Relaxed surfaces of Rb3SmF6 (P21/c)

Miller indices refer to the conventional cell with roughly a = 6.7 Å, b = 7.0 Å, c = 11.6 Å, beta = 124.5°. A slab's termination, or an adsorbate's site, needn't be the most stable one. Unless it was free, the lattice is the bulk crystal's, which may come from another functional.

A (021) slab (48 F, 24 Rb and 8 Sm atoms), relaxed in r2SCAN+rVV10 with the first 39 atoms held:
80
Lattice="6.5769 0 0 -0.498 19.8007 0 0 0 30.736" pbc="T T F"
F 2.562 1.777 12.621
F 5.114 3.571 12.8
F 0.602 11.22 12.79
F 2.154 4.858 12.969
Sm -0.124 9.126 13.117
Rb 2.915 19.026 13.117
F 4.174 13.394 13.264
F 5.726 7.032 13.444
F 1.214 14.681 13.433
F 3.766 16.475 13.613
F 4.627 9.975 14.095
Rb 3.094 7.128 14.26
Rb -0.179 16.933 14.295
F 5.567 0.436 14.396
Rb 0 4.772 14.728
Sm 3.039 14.672 14.728
F 1.01 9.108 15.061
Rb 3.483 2.416 15.197
Rb 6.258 12.412 15.162
F 1.452 19.37 15.362
F 2.313 12.87 15.844
F 0.851 2.513 16.013
F 4.865 14.664 16.023
F 1.905 15.951 16.192
Sm 0.124 0.418 16.34
Rb 3.164 10.319 16.34
F 4.423 4.686 16.487
F 1.463 5.973 16.656
F 5.477 18.125 16.667
F 4.015 7.767 16.836
F 4.876 1.268 17.318
Rb 0.07 8.226 17.518
Rb 2.845 18.221 17.483
F 5.318 11.529 17.619
Sm 3.288 5.965 17.951
Rb -0.249 15.865 17.951
F 1.259 0.401 18.284
Rb -0.07 3.704 18.385
Rb 3.234 13.51 18.42
F 4.958 18.165 8.018
Rb 6.167 2.646 8.717
Rb 2.84 19.524 8.883
F 1.55 17.148 9.035
F 0.679 0.207 9.538
Sm -0.414 17.814 9.794
F 4.597 4.661 10.031
F 4.256 1.841 10.319
F 1.419 3.666 10.272
F 5.523 15.719 10.351
F 4.343 18.469 10.954
Rb 2.89 16.086 11.05
Rb 0.142 5.935 11.151
F 5.341 9.335 11.229
Sm 3.312 3.534 11.47
Rb -0.326 13.499 11.575
F 0.703 17.96 11.813
Rb 6.535 1.201 12.014
Rb 3.17 10.706 11.98
F 1.716 8.329 12.143
F 1.776 10.887 18.586
F 2.599 4.021 18.936
F 5.219 5.964 19.036
F 2.143 7.384 19.223
F 0.669 13.684 19.304
Rb 3.358 1.508 19.572
Sm -0.102 11.565 19.568
F 4.055 18.811 19.74
F 4.133 15.807 19.826
F 5.64 9.583 19.942
F 1.302 17.099 19.896
Rb 3.038 9.399 20.522
F 4.803 12.622 20.68
Rb -0.143 19.26 20.757
Sm 3.152 17.339 21.191
F 1.196 11.51 21.421
Rb -0.223 15.141 21.411
F 2.276 19.271 21.836
F 5.106 17.358 22.227
Rb 2.951 13.122 22.438
F 2.291 15.648 22.409

A (11-5) slab (60 F, 30 Rb and 10 Sm atoms), relaxed in r2SCAN+rVV10 with the first 50 atoms held:
100
Lattice="9.5132 0 0 0.6666 21.3161 0 0 0 28.6298" pbc="T T F"
F 7.709 11.29 12.043
F 5.498 15.106 12.09
F 9.164 16.344 12.147
Rb 0 0 12.245
Sm 4.757 0 12.245
Sm 0.333 10.658 12.245
Rb 5.09 10.658 12.245
F 1.016 4.972 12.343
F 4.682 6.21 12.4
F 2.471 10.026 12.447
F 0.862 12.828 12.527
F 4.37 2.14 12.773
F 6.854 0.092 13.057
Rb 7.224 7.124 13.17
Rb 2.285 7.34 13.162
Rb 3.348 18.254 13.398
Rb 7.922 18.469 13.39
F 7.626 4.186 13.503
F 0.596 2.137 13.787
F 4.771 12.766 14.033
F 3.162 15.568 14.113
F 0.951 19.384 14.159
F 4.617 20.622 14.217
Sm 0.21 4.278 14.315
Rb 4.966 4.278 14.315
Rb 0.543 14.936 14.315
Sm 5.3 14.936 14.315
F 5.982 9.249 14.413
F 9.648 10.487 14.47
F 7.437 14.303 14.517
F 5.828 17.105 14.597
F 9.336 6.418 14.843
F 2.307 4.369 15.127
Rb 2.677 11.402 15.24
Rb 7.251 11.618 15.232
Rb 7.647 1.215 15.468
Rb 2.709 1.431 15.46
F 3.079 8.463 15.573
F 5.562 6.415 15.857
F 9.738 17.043 16.103
F 5.251 2.345 16.229
F 8.129 19.845 16.183
F 8.917 3.583 16.287
Rb 0.419 8.555 16.385
Sm 5.176 8.555 16.385
Sm 0.753 19.213 16.385
Rb 5.509 19.213 16.385
F 1.435 13.527 16.483
F 5.101 14.765 16.54
F 2.89 18.581 16.587
F 4.42 7.298 8.167
F 9.934 18.446 8.388
Rb 7.637 19.758 9.127
Rb 2.998 9.397 9.234
F 7.693 16.939 9.652
F 0.724 14.99 9.775
F 4.373 4.247 9.997
Sm 4.789 6.45 10.14
F 0.848 10.721 10.096
Sm 9.887 17.155 10.149
Rb 9.508 6.628 10.232
Rb 5.138 17.015 10.213
F 5.831 0.613 10.367
F 6.961 5.817 10.42
F 2.603 6.981 10.408
F 5.246 8.569 10.691
F 2.521 17.082 10.938
F 9.28 19.104 11.122
Rb 2.411 2.953 11.18
Rb 6.54 3.176 11.155
Rb 8.057 14.017 11.247
Rb 2.723 14.352 11.45
F 2.658 0.186 11.482
F 5.658 19.16 11.649
F 9.377 8.454 12.138
F 0.556 0.101 16.491
F 4.941 10.711 16.981
F 7.274 8.369 17.148
Rb 7.876 15.519 17.18
Rb 2.543 15.855 17.383
Rb 3.393 5.379 17.475
Rb 7.522 5.602 17.45
F 1.319 10.767 17.508
F 8.078 12.789 17.692
F 5.354 21.302 17.939
F 7.33 1.574 18.222
F 2.972 2.738 18.209
F 4.101 7.942 18.263
Rb 0.424 1.927 18.398
Rb 5.461 12.856 18.417
Sm 5.143 2.105 18.489
Sm 0.712 12.716 18.481
F 9.751 19.15 18.534
F 5.559 4.308 18.632
F 9.875 14.882 18.855
F 2.906 12.932 18.977
Rb 7.602 20.474 19.396
Rb 2.962 10.113 19.503
F 0.665 11.425 20.241
F 5.513 1.257 20.463

A (110) slab (60 F, 30 Rb and 10 Sm atoms), relaxed in r2SCAN+rVV10 with the first 27 atoms held:
100
Lattice="9.5132 0 0 4.3748 10.3494 0 0 0 39.3883" pbc="T T F"
F 10.045 2.15 16.667
F 7.709 0.124 17.115
Rb 7.052 7.276 17.204
Rb 11.626 7.283 17.42
F 4.198 2.084 17.905
F 2.907 4.864 18.527
Sm 5.004 4.051 18.613
Rb 9.76 4.051 18.613
F 9.146 8.474 18.577
F 5.236 9.979 18.649
F 7.101 3.239 18.699
F 5.81 6.019 19.321
Rb 7.895 0.82 19.806
Rb 2.956 0.827 20.021
F 11.812 7.979 20.111
F 9.476 5.952 20.558
F 10.357 2.495 20.739
F 4.617 3.509 20.749
Rb 4.918 8.176 20.744
Sm 9.674 8.176 20.744
F 5.498 0.051 20.93
F 7.537 8.374 21.378
Rb 2.505 5.176 21.468
Rb 7.079 5.183 21.683
F 13.539 10.334 22.168
F 7.873 2.765 22.79
F 4.599 6.374 22.84
F 4.253 9.567 8.216
Rb 7.616 0.869 9.378
F 4.721 6.192 9.606
Sm 4.643 8.366 9.988
F 5.006 1.164 10.188
F 11.924 8.343 10.305
Rb 9.303 8.75 10.261
F 6.798 8.232 10.518
F 4.504 10.307 11.137
Rb 2.672 5.531 11.291
Rb 6.829 5.667 11.516
F 7.191 1.748 11.941
F 9.621 6.539 11.98
F 4.473 7.543 12.169
Sm 4.984 1.832 12.323
F 4.791 4.073 12.297
Rb 9.737 2.309 12.528
F 9.261 9.964 12.706
F 2.81 1.842 12.858
Rb 11.952 9.341 12.992
Rb 6.538 9.442 13.137
F 8.36 4.343 13.594
F 11.437 5.124 14.04
Sm 9.45 6.198 14.205
F 7.357 7.023 14.244
F 9.384 0.402 14.379
Rb 4.657 6.032 14.382
F 5.384 1.932 14.529
F 10.547 7.984 14.982
Rb 2.916 2.859 15.501
Rb 7.523 2.971 15.807
F 6.85 10.045 15.907
F 4.467 8.067 16.196
Rb 9.494 10.224 16.339
F 9.2 5.599 16.359
F 5.418 4.679 16.518
Sm 4.715 10.277 16.507
F 2.545 1.083 22.823
Sm 9.981 1.915 22.885
F 10.186 8.001 22.9
Rb 5.141 2.034 23.003
F 10.934 3.822 23.581
Rb 7.674 9.079 24.03
Rb 12.125 9.295 24.343
Rb 9.807 6.008 24.619
F 7.153 6.008 24.792
F 9.543 1.387 25.016
Sm 4.933 6.205 25.036
F 5.219 8.415 24.967
F 4.927 3.974 25.165
F 5.981 0.839 25.282
F 12.285 6.567 25.333
Rb 7.559 3.071 25.993
Rb 2.434 3.033 26.118
F 3.191 0.4 26.178
F 9.488 8.285 26.221
F 9.785 4.771 26.999
Rb 5.003 9.999 27.096
Sm 9.528 10.337 27.178
F 5.066 6.474 27.302
F 11.678 9.761 27.545
Rb 7.81 6.838 27.798
Rb 11.674 7.016 27.907
F 10.276 2.044 28.174
F 4.917 1.91 28.294
F 7.643 4.059 28.721
F 8.131 9.446 28.702
F 2.524 4.297 28.765
Rb 5.104 4.421 29.129
Sm 9.834 4.01 29.182
F 9.737 6.174 29.621
Rb 2.758 1.344 29.941
F 10.386 2.942 31.003
